Relaxed structures from a DFT study of a free-standing (-101) film of 8 cation layers cut from monoclinic (P21/c) HfO2; with 3 HCl taken up on each face per 35 Å² cell

They can include metastable forms, forms that only their symmetry keeps from distorting, and reference structures, such as a clean host or a free molecule. Many lattices were held, and may come from another functional. Learned potentials proposed many of the starting structures, and made any amorphous part.

A film (6 Cl, 6 H, 16 Hf and 32 O atoms), relaxed in r2SCAN+rVV10:
60
Lattice="5.1829 0 0 0 6.6928 0 0 0 35.5" pbc="T T F"
Cl 0.778 0.498 7.006
H 1.637 1.334 7.516
Cl 3.235 2.655 8.302
H 3.609 5.372 8.562
H 4.41 0.018 8.814
O 3.684 6.147 9.139
Cl 1.188 4.754 9.643
Hf 2.447 2.71 10.63
O 1.379 0.918 10.748
O 3.836 1.294 11.087
Hf 2.789 6.188 11.148
O 3.551 4.209 11.483
O 0.977 3.048 12.01
Hf 0.225 1.12 12.484
O 1.292 5.828 12.65
O 3.941 6.262 12.938
Hf 4.964 4.326 13.048
O 4.26 2.437 13.624
O 1.7 1.281 13.927
Hf 2.366 6.064 14.528
O 1.318 4.098 14.65
O 3.842 4.562 14.902
Hf 2.795 2.595 15.043
O 3.468 0.668 15.662
O 0.863 6.251 15.883
Hf 0.204 4.322 16.486
O 1.247 2.351 16.63
O 3.916 2.826 16.881
Hf 4.961 0.857 17.037
O 4.308 5.618 17.652
O 1.716 4.514 17.844
Hf 2.369 2.582 18.459
O 1.325 0.613 18.615
O 3.838 1.088 18.865
Hf 2.795 5.81 19.01
O 3.454 3.881 19.612
O 0.875 2.771 19.833
Hf 0.203 0.845 20.453
O 1.25 5.57 20.594
O 3.909 6.034 20.846
Hf 4.957 4.068 20.968
O 4.291 2.158 21.569
O 1.668 1.003 21.872
Hf 2.372 5.806 22.448
O 1.349 3.87 22.557
O 3.882 4.304 22.845
Hf 2.817 2.319 23.011
O 3.568 0.392 23.485
O 0.96 5.923 24.014
Hf 0.197 3.944 24.347
O 1.244 2.146 24.408
O 3.969 2.521 24.749
Hf 5.038 0.729 24.866
Cl 3.78 5.378 25.853
O 1.095 3.984 26.354
H 1.82 3.418 26.678
H 1.023 4.759 26.932
Cl 0.642 0.789 27.194
H 4.229 2.112 27.983
Cl 3.372 2.95 28.494

A film (6 Cl, 6 H, 16 Hf and 32 O atoms), relaxed in r2SCAN+rVV10:
60
Lattice="5.1829 0 0 0 6.6928 0 0 0 35.1" pbc="T T F"
Cl 0.774 0.506 6.98
H 1.632 1.343 7.489
Cl 3.231 2.664 8.283
H 3.611 5.385 8.544
H 4.412 0.031 8.794
O 3.687 6.16 9.121
Cl 1.192 4.768 9.629
Hf 2.453 2.724 10.614
O 1.385 0.932 10.732
O 3.843 1.307 11.07
Hf 2.795 6.201 11.132
O 3.559 4.223 11.465
O 0.984 3.061 11.996
Hf 0.231 1.134 12.468
O 1.298 5.842 12.635
O 3.946 6.276 12.923
Hf 4.97 4.34 13.032
O 4.263 2.451 13.606
O 1.703 1.294 13.915
Hf 2.372 6.077 14.513
O 1.324 4.111 14.636
O 3.849 4.575 14.887
Hf 2.802 2.608 15.029
O 3.479 0.682 15.643
O 0.874 6.263 15.874
Hf 0.211 4.334 16.472
O 1.254 2.363 16.618
O 3.922 2.838 16.868
Hf 4.967 0.869 17.024
O 4.31 5.63 17.634
O 1.718 4.525 17.837
Hf 2.376 2.593 18.448
O 1.331 0.624 18.604
O 3.846 1.099 18.853
Hf 2.803 5.821 18.998
O 3.466 3.892 19.596
O 0.887 2.78 19.827
Hf 0.212 0.855 20.443
O 1.26 5.579 20.586
O 3.917 6.044 20.833
Hf 4.963 4.078 20.957
O 4.295 2.169 21.555
O 1.674 1.013 21.865
Hf 2.38 5.813 22.436
O 1.355 3.873 22.551
O 3.886 4.311 22.831
Hf 2.824 2.326 23.002
O 3.585 0.401 23.467
O 0.951 5.938 23.979
Hf 0.204 3.952 24.336
O 1.26 2.156 24.424
O 3.985 2.525 24.732
Hf 5.049 0.734 24.857
Cl 3.744 5.398 25.816
O 1.067 4.071 26.335
H 1.866 3.599 26.649
H 1.021 4.921 26.816
Cl 0.806 0.515 27.15
H 2.375 1.715 27.854
Cl 3.217 2.683 28.12

A film (6 Cl, 6 H, 16 Hf and 32 O atoms), relaxed in r2SCAN+rVV10:
60
Lattice="5.1829 0 0 0 6.6928 0 0 0 34.8" pbc="T T F"
Cl 0.61 0.758 6.997
H 4.959 1.732 7.264
Cl 3.385 2.935 7.983
H 3.597 5.225 8.316
H 4.444 6.546 8.481
O 3.645 6.075 8.796
Cl 1.142 4.749 9.319
Hf 2.448 2.72 10.277
O 1.383 0.93 10.402
O 3.842 1.299 10.71
Hf 2.785 6.195 10.797
O 3.533 4.21 11.155
O 0.984 3.054 11.667
Hf 0.223 1.129 12.131
O 1.285 5.837 12.303
O 3.936 6.276 12.582
Hf 4.961 4.334 12.698
O 4.255 2.442 13.268
O 1.693 1.287 13.58
Hf 2.363 6.071 14.177
O 1.317 4.105 14.302
O 3.842 4.57 14.548
Hf 2.794 2.601 14.691
O 3.471 0.676 15.306
O 0.867 6.257 15.54
Hf 0.203 4.328 16.137
O 1.247 2.357 16.283
O 3.914 2.833 16.53
Hf 4.959 0.863 16.688
O 4.301 5.625 17.297
O 1.709 4.519 17.503
Hf 2.368 2.587 18.112
O 1.323 0.618 18.27
O 3.839 1.093 18.517
Hf 2.795 5.815 18.662
O 3.46 3.886 19.259
O 0.881 2.775 19.493
Hf 0.204 0.85 20.109
O 1.253 5.574 20.252
O 3.91 6.039 20.497
Hf 4.956 4.073 20.622
O 4.287 2.164 21.22
O 1.665 1.008 21.532
Hf 2.373 5.809 22.102
O 1.347 3.868 22.217
O 3.879 4.307 22.496
Hf 2.817 2.322 22.668
O 3.578 0.397 23.132
O 0.944 5.934 23.645
Hf 0.197 3.948 24.002
O 1.253 2.152 24.09
O 3.977 2.521 24.398
Hf 5.043 0.73 24.522
Cl 3.738 5.393 25.482
O 1.061 4.068 26.001
H 1.86 3.597 26.314
H 1.013 4.917 26.482
Cl 0.797 0.519 26.816
H 2.367 1.725 27.541
Cl 3.207 2.696 27.803
